Relaxed structures from a DFT study of an O vacancy in a stack of amorphous HfO2 between W(110) electrodes with 6.2 more O per nm²

They can include metastable forms and reference structures, such as a clean host or a free molecule. Learned potentials proposed many of the starting structures, and made any amorphous part.

A periodic cell (Hf52O117W80, net moment 1 μB), relaxed in HSE06:
249
Lattice="10.3903 0 0 -0.9665 10.9352 0 -1.0394 0.0606 28.8357" pbc="T T T"
W 7.878 2.603 0.021
W 5.163 3.4 0.015
W 2.503 6.739 -0.001
W 7.127 10.849 0.031
W 0.129 2.07 0.06
W 2.532 4.091 0.074
W -0.096 4.85 0.35
W 0.866 8.563 2.146
W 3.266 10.619 2.138
W 1.577 0.349 2.187
W 9.331 1.03 2.226
W 6.653 1.708 2.224
W 4.001 2.394 2.173
W 6.446 4.433 2.209
W 3.772 5.125 2.221
W 8.824 6.547 2.228
W 6.187 7.173 2.164
W 3.54 7.886 2.176
W 8.594 9.225 2.177
W 5.949 9.909 2.155
W 1.366 3.05 2.255
W 9.078 3.742 2.278
W 1.129 5.847 2.278
W 8.109 0.013 4.443
W 5.43 0.711 4.413
W 5.198 3.434 4.434
W 7.623 5.486 4.431
W 4.975 6.186 4.416
W 7.395 8.225 4.428
W 4.707 8.926 4.4
W 2.061 9.596 4.448
W -0.593 10.27 4.441
W 2.782 1.373 4.459
W 0.136 2.055 4.487
W 7.866 2.742 4.452
W 2.551 4.117 4.454
W -0.111 4.802 4.468
W 2.319 6.87 4.454
W -0.344 7.544 4.455
W 6.646 1.717 6.626
W 6.436 4.447 6.627
W 3.785 5.138 6.633
W 6.172 7.195 6.635
W 3.527 7.897 6.644
W 5.92 9.912 6.612
W 9.323 1.005 6.708
W 3.969 2.427 6.666
W 9.101 3.78 6.7
W 1.087 5.8 6.676
W 8.851 6.494 6.74
W 0.84 8.575 6.673
W 8.583 9.209 6.697
W 3.244 10.61 6.707
W 1.57 0.328 6.776
W 1.341 3.067 6.755
W 2.274 6.871 8.611
W 5.437 0.795 8.706
W 7.955 2.797 8.804
W 5.371 3.431 8.839
W 5.007 6.136 8.778
W 7.098 10.93 8.807
W 2.628 4.139 8.853
W 7.573 5.52 8.876
W -0.261 7.403 8.947
W 7.352 8.229 8.86
W 4.791 8.843 8.897
W -0.525 10.173 8.918
W 0.213 2.042 9.038
W 2.095 9.633 9.019
W 2.966 1.487 9.134
W -0.019 4.651 9.2
O 5.351 10.468 10.148
O 3.3 5.87 10.2
O 8.254 6.991 10.219
O 7.903 9.695 10.241
O 8.306 4.218 10.321
O 0.655 0.605 10.43
O 8.298 1.347 10.399
O 3.458 8.709 10.528
O 2.958 2.994 10.562
O 0.238 3.189 10.737
O 3.166 0.091 10.778
O 0.226 6.135 10.753
O 5.428 3.963 10.91
Hf 6.945 2.755 11.377
Hf 1.91 7.493 11.41
Hf 3.663 4.481 11.806
O 0.07 8.415 11.839
Hf 3.894 10.421 11.846
Hf 6.996 10.717 11.917
Hf 0.49 10.41 11.96
O 6.231 1.031 12.129
Hf 9.176 6.972 12.081
O 5.568 9.251 12.481
Hf 0.213 2.522 12.637
O 8.9 10.706 12.591
O 8.463 2.349 12.738
O 2.56 6.106 12.707
O 2.379 9.165 12.718
O 1.803 1.229 12.939
O 2.086 3.632 12.997
O 5.176 5.939 13.22
O 4.582 3.395 13.337
O 0.017 6.407 13.577
O 7.819 6.531 13.568
Hf 6.026 7.689 13.73
O 4.261 0.339 13.754
O -0.321 4 13.928
O 7.815 0.102 14.194
Hf 3.204 2.108 14.203
O 0.326 9.728 14.183
Hf 1.551 5.166 14.26
O -0.293 1.372 14.529
Hf 8.807 10.114 14.639
O 7.243 4.016 14.708
Hf 2.261 9.744 14.733
Hf 8.137 2.151 14.786
Hf 5.292 4.693 14.809
Hf 9.012 5.494 14.911
O 4.476 8.679 14.882
O 7.149 8.781 15.152
O 3.376 5.386 15.419
O 1.903 3.202 15.487
O 2.36 0.686 15.712
Hf 5.567 10.235 15.74
O 4.475 2.913 15.768
O 5.751 6.609 15.823
O 2.175 7.984 15.861
O 0.472 5.554 15.955
O 6.691 1.343 16.073
O -1.104 7.646 16.061
Hf 0.587 1.783 16.371
O 9.217 2.877 16.361
O 3.537 10.386 16.446
O -1.545 10.847 16.519
Hf 3.936 7.394 16.701
O 8.161 5.491 16.789
Hf 7.437 7.475 16.951
Hf 2.862 4.177 17.215
Hf 0.655 7.319 17.174
Hf 5.486 2.317 17.45
O 6.149 9.216 17.373
O 0.62 9.444 17.445
O 2.647 6.199 17.641
O 4.92 4.377 17.694
Hf 1.992 10.946 17.658
O 0.902 3.329 17.755
Hf 9.278 4.18 17.978
O 3.504 2.017 18.107
O 7.309 3.163 18.145
O 1.084 0.913 18.304
O 0.033 5.766 18.444
Hf -1.115 10.116 18.493
O 5.849 0.606 18.647
O 8.541 8.178 18.628
O 4.075 8.425 18.594
O 6.453 6.714 18.663
O 7.472 10.957 19.044
O 1.288 7.74 19.174
O 2.457 4.29 19.294
Hf 6.227 4.755 19.257
Hf 5.75 9.743 19.404
O -0.756 2.661 19.614
O 8.217 5.072 19.554
O 2.31 10.629 19.575
Hf 7.762 1.871 19.73
Hf 1.435 2.558 19.712
O 5.663 2.816 19.873
Hf 1.255 5.79 20.03
Hf 2.744 8.558 20.164
Hf 7.938 7 20.282
Hf 4.666 1.111 20.385
O -0.582 9.941 20.377
O 6.58 8.527 20.852
O 4.208 9.901 20.869
O 6.89 0.604 20.99
O 3.06 2.215 20.967
O -0.468 6.737 21.018
O 6.286 5.519 21.112
O 2.815 6.625 21.077
O 0.818 4.076 21.189
O 0.799 1.474 21.622
O 7.824 2.909 21.602
O 1.798 9.242 21.874
Hf 0.112 10.32 22.103
Hf -0.607 3.029 22.236
O 4.866 1.147 22.459
O 7.766 7.019 22.562
O 4.071 8.147 22.834
Hf 6.912 1.386 22.919
Hf 6.071 8.185 22.932
Hf 3.47 10.103 22.901
Hf 2.414 2.346 22.957
Hf 7.017 4.976 22.959
Hf -0.568 6.83 23.021
O 9.116 4.849 23.056
Hf 3.277 6.234 23.072
O -0.866 8.962 23.223
O 2.64 0.288 23.266
O 8.929 1.322 23.251
O 5.698 10.179 23.358
O 2.993 4.254 23.464
O 5.384 6.17 23.535
O 1.391 6.792 23.549
O 6.323 3.243 23.663
O 0.594 2.677 23.884
O 3.63 10.238 24.926
O 0.789 0.175 25.023
O 3.006 2.13 24.993
O 6.13 8.213 25.023
O 6.785 1.217 25.106
O -0.846 7.069 25.092
Hf -0.782 1.447 25.151
O 7.239 5.353 25.151
O 3.333 6.395 25.242
O 1.097 9.031 25.229
Hf -0.965 9.207 25.33
O 7.822 10.467 25.27
Hf 2.791 0.095 25.407
O 8.69 3.21 25.477
O 0.945 5.008 25.589
Hf 6.513 3.177 25.747
Hf 2.805 4.081 25.668
O 4.827 4.36 25.707
Hf 5.769 10.183 25.657
Hf 1.418 7.061 25.752
Hf 5.454 6.362 25.855
Hf -1.19 5.123 26.213
O 0.061 6.705 27.306
O 2.825 0.221 27.414
O -0.031 1.05 27.406
O 7.255 4.136 27.379
O 4.76 7.674 27.395
O -0.625 9.172 27.418
O 4.587 10.445 27.434
O 5.246 2.341 27.482
O 2.468 3.033 27.471
O 2.128 8.303 27.48
O 7.014 9.704 27.496
O -0.297 3.836 27.661
W 1.736 1.381 28.743
W 6.478 8.063 28.731
W 3.741 8.86 28.728
W -1.642 10.383 28.746
W 4.458 0.671 28.757
W 6.66 5.465 28.833
W 4.121 6.112 28.814
W -1.243 7.545 28.761
W 1.101 9.577 28.751
